Relaxed surfaces of MoGeO4 (P2/c)

Miller indices refer to the conventional cell with roughly a = 4.6 Å, b = 5.5 Å, c = 4.8 Å, beta = 90.5°. A slab's termination, or an adsorbate's site, needn't be the most stable one. Unless it was free, the lattice is the bulk crystal's, which may come from another functional.

A (110) slab (8 Ge, 8 Mo and 32 O atoms), relaxed in r2SCAN:
48
Lattice="4.7997 0 0 0.1692 7.1385 0 0 0 29.7151" pbc="T T F"
O 2.989 6.179 7.346
O 0.344 0.199 8.442
Ge 3.682 3.08 8.921
Mo 3.557 6.485 8.881
O 2.872 1.224 9.247
O 4.681 4.791 9.155
O 0.516 2.5 9.757
Mo 1.258 0.523 9.928
O 2.095 5.772 10.038
Ge 1.222 4.153 10.236
O 2.828 3.446 10.764
O 4.535 6.983 10.873
O 0.468 4.412 11.802
O 1.964 0.793 11.854
Ge 3.575 0.091 12.49
O 4.373 1.819 12.695
Mo 3.571 3.737 12.734
O 2.916 5.551 12.693
Ge 1.127 1.179 13.525
O 1.875 2.883 13.518
O 0.433 6.618 13.452
Mo 1.214 4.72 13.597
O 2.682 0.489 14.275
O 4.276 4.023 14.515
O 0.355 1.447 15.2
O 1.948 4.982 15.44
Mo 3.417 0.75 16.119
O 2.756 2.587 16.197
Ge 3.503 4.292 16.19
O 4.367 5.991 16.263
Mo 1.06 1.733 16.981
O 0.258 3.651 17.02
O 1.883 7.058 17.022
Ge 1.056 5.379 17.226
O 4.163 1.059 17.913
O 2.666 4.677 17.861
O 0.265 5.626 18.842
O 1.802 2.024 18.951
Ge 3.409 1.318 19.479
O 2.704 6.837 19.677
Mo 3.373 4.947 19.787
O 4.115 2.971 19.959
O 1.758 4.247 20.469
O 4.749 0.679 20.56
Ge 0.948 2.391 20.794
Mo 1.243 6.124 20.834
O 4.286 5.271 21.273
O 1.81 6.43 22.369

A (100) slab (6 Ge, 6 Mo and 24 O atoms), relaxed in r2SCAN with the first 12 atoms held:
36
Lattice="4.7997 0 0 0 5.4775 0 0 0 27.2803" pbc="T T F"
Ge 3.515 2.027 11.868
Ge 1.115 3.451 11.868
O 0.262 2.082 12.9
O 2.662 3.396 12.9
O 2.741 0.748 12.981
O 0.341 4.73 12.981
Mo 1.031 0.63 14.156
Mo 3.431 4.847 14.156
O 4.12 0.748 15.332
O 1.72 4.73 15.332
O 1.799 2.082 15.413
O 4.199 3.396 15.413
Ge 3.716 1.971 7.261
Ge 1.316 3.507 7.261
O 0.482 2.05 8.301
O 2.882 3.427 8.301
O 2.884 0.72 8.365
O 0.484 4.757 8.365
Mo 1.207 0.634 9.578
Mo 3.607 4.843 9.578
O 4.283 0.759 10.744
O 1.883 4.719 10.744
O 1.971 2.083 10.834
O 4.371 3.394 10.834
Ge 3.323 1.949 16.454
Ge 0.923 3.529 16.454
O 0.136 2.111 17.461
O 2.536 3.366 17.461
O 2.566 0.737 17.609
O 0.166 4.741 17.609
Mo 1.065 1.04 18.852
Mo 3.465 4.438 18.852
O 4.331 0.524 19.671
O 1.931 4.953 19.671
O 1.675 2.172 19.903
O 4.075 3.306 19.903

A (120) slab (10 Ge, 10 Mo and 40 O atoms), relaxed in r2SCAN:
60
Lattice="4.7997 0 0 0.3384 10.6688 0 0 0 28.8434" pbc="T T F"
O 2.974 10.425 7.006
O 4.321 8.518 8.503
Mo 3.586 10.162 8.538
O 4.778 0.513 8.695
Ge 1.142 7.662 9.022
O 2.011 9.331 9.547
O 2.452 1.007 9.644
O 2.995 6.348 9.778
Ge 3.599 3.128 10.09
Mo 0.92 0.359 10.405
O 0.348 2.241 10.782
O 4.556 4.581 10.911
O 0.535 7.309 10.93
O 4.549 10.071 10.949
Mo 3.554 6.395 11.391
Ge 1.082 3.717 11.783
O 2.685 2.812 11.955
O 2.984 8.172 12.045
O 2.005 5.274 12.085
O 2.176 10.659 12.191
Ge 3.78 9.741 12.594
Mo 1.434 7.095 12.655
O 4.514 6.126 13.221
O 0.534 8.89 13.235
O 4.252 0.634 13.28
O 0.38 3.363 13.363
Mo 3.359 2.444 13.803
Ge 1.329 10.439 13.946
O 1.85 1.349 14.443
O 2.95 4.275 14.4
O 2.943 9.537 14.363
O 2.195 6.757 14.481
Ge 3.809 5.854 14.897
Mo 1.44 3.18 15.041
O 4.42 2.261 15.48
O 0.548 4.99 15.563
O 4.604 7.403 15.608
O 0.624 10.167 15.622
Ge 1.358 6.553 16.249
Mo 3.705 9.198 16.188
O 2.963 5.634 16.652
O 2.794 0.35 16.759
O 2.155 8.121 16.798
O 2.115 2.812 16.888
Ge 3.718 1.907 17.06
Mo 1.584 9.898 17.453
O 0.244 1.043 17.932
O 0.589 6.223 17.894
O 4.603 8.984 17.914
O 4.452 3.384 18.061
Mo 3.88 5.265 18.438
Ge 1.201 2.496 18.753
O 2.143 9.946 19.065
O 2.348 4.618 19.2
O 3.127 6.962 19.296
Ge 3.996 8.631 19.822
O 4.821 5.111 20.148
Mo 1.552 6.131 20.306
O 0.818 7.775 20.341
O 2.165 5.868 21.837

A (10-1) slab (8 Ge, 8 Mo and 32 O atoms), relaxed in r2SCAN:
48
Lattice="5.4775 0 0 0 6.5113 0 0 0 27.0966" pbc="T T F"
O 0.952 1.87 5.792
Mo 0.75 2.109 7.44
O 5.41 3.715 7.495
Ge 2.356 5.637 7.565
O 4.926 1.023 7.94
O 2.362 1.058 7.961
O 1.051 5.542 8.947
O 3.703 5.616 8.961
Ge 3.691 0.958 9.39
Mo 5.105 4.294 9.476
O 0.928 2.87 9.602
O 3.596 2.783 9.688
O 2.285 0.821 10.633
O 4.963 0.716 10.751
Mo 0.822 5.813 10.895
Ge 2.15 2.641 10.959
O 2.217 4.489 11.348
O 4.853 4.589 11.439
O 0.838 2.484 12.299
O 3.482 2.598 12.368
Mo 4.852 1.269 12.844
Ge 3.537 4.449 12.763
O 0.708 6.367 12.958
O 3.401 6.259 13.111
O 2.077 4.296 13.985
O 4.77 4.188 14.139
Mo 0.626 2.775 14.253
Ge 1.94 6.106 14.333
O 1.996 1.446 14.729
O 4.639 1.561 14.798
O 0.624 5.967 15.658
O 3.26 6.066 15.749
Ge 3.327 1.403 16.138
Mo 4.656 4.743 16.201
O 0.514 3.328 16.345
O 3.192 3.224 16.464
O 1.881 1.262 17.409
O 4.55 1.174 17.495
Mo 0.373 6.262 17.621
Ge 1.787 3.086 17.706
O 1.775 4.94 18.136
O 4.427 5.014 18.149
O 3.115 2.986 19.136
O 0.552 3.021 19.157
Ge 3.122 4.918 19.532
O 0.067 0.329 19.602
Mo 4.728 1.935 19.657
O 4.525 2.174 21.304
